Relaxed crystal structures

HgCoF5 (C2/c), relaxed in r2SCAN+U:
{"group": "C2/c", "cell": {"a": 7.596, "b": 7.907, "c": 7.549, "beta": 119.25}, "sites": [["Hg", "4a", 0, 0, 0], ["Co", "4b", 0, 0.5, 0], ["F", "4e", 0, 0.4397, 0.25], ["F", "8f", 0.0346, 0.2765, 0.9592], ["F", "8f", 0.2064, 0.0305, 0.3499]]}

Na2CoF6 (P42/mnm), relaxed in r2SCAN+U:
{"group": "P4_2/mnm", "cell": {"a": 4.873, "c": 9.685}, "sites": [["Co", "2a", 0, 0, 0], ["Na", "4e", 0, 0, 0.3352], ["F", "4f", 0.2581, 0.2581, 0], ["F", "8j", 0.322, 0.322, 0.3649]]}

BaCoF5 (C2/m), relaxed in r2SCAN+U:
{"group": "C2/m", "cell": {"a": 8.624, "b": 4.048, "c": 5.867, "beta": 109.98}, "sites": [["Ba", "2a", 0, 0, 0], ["Co", "2d", 0, 0.5, 0.5], ["F", "2c", 0, 0, 0.5], ["F", "4i", 0.3388, 0, 0.1737], ["F", "4i", 0.3549, 0, 0.666]]}

SrCoF5 (C2/c), relaxed in r2SCAN+U:
{"group": "C2/c", "cell": {"a": 9.314, "b": 6.691, "c": 7.827, "beta": 114.86}, "sites": [["Sr", "4e", 0, 0.5487, 0.25], ["Co", "4a", 0, 0, 0], ["F", "4e", 0, 0.9335, 0.25], ["F", "8f", 0.012, 0.7113, 0.9724], ["F", "8f", 0.7848, 0.9817, 0.89]]}

Na2CoF6 (P42/mnm), relaxed in PBE+U:
{"group": "P4_2/mnm", "cell": {"a": 4.993, "c": 9.889}, "sites": [["Co", "2a", 0, 0, 0], ["Na", "4e", 0, 0, 0.3349], ["F", "4f", 0.255, 0.255, 0], ["F", "8j", 0.3235, 0.3235, 0.3657]]}

SrCoF5 (C2/c), relaxed in PBE+U:
{"group": "C2/c", "cell": {"a": 9.42, "b": 6.772, "c": 7.952, "beta": 114.89}, "sites": [["Sr", "4e", 0, 0.5468, 0.25], ["Co", "4a", 0, 0, 0], ["F", "4e", 0, 0.9315, 0.25], ["F", "8f", 0.0093, 0.7097, 0.9725], ["F", "8f", 0.7846, 0.985, 0.8907]]}

Na2CoF6 (P-31m), relaxed in r2SCAN+U:
{"group": "P-31m", "cell": {"a": 5.294, "c": 4.473}, "sites": [["Co", "1a", 0, 0, 0], ["Na", "2d", "1/3", "2/3", 0.5], ["F", "6k", 0.2796, 0, 0.2251]]}

Na2CoF6 (P21/c), relaxed in r2SCAN+U:
{"group": "P2_1/n", "cell": {"a": 5.356, "b": 5.719, "c": 7.547, "beta": 95.93}, "sites": [["Co", "2a", 0, 0, 0], ["Na", "4e", 0.5401, 0.9212, 0.2404], ["F", "4e", 0.1358, 0.0595, 0.2202], ["F", "4e", 0.7281, 0.165, 0.0468], ["F", "4e", 0.1454, 0.2569, 0.9249]]}
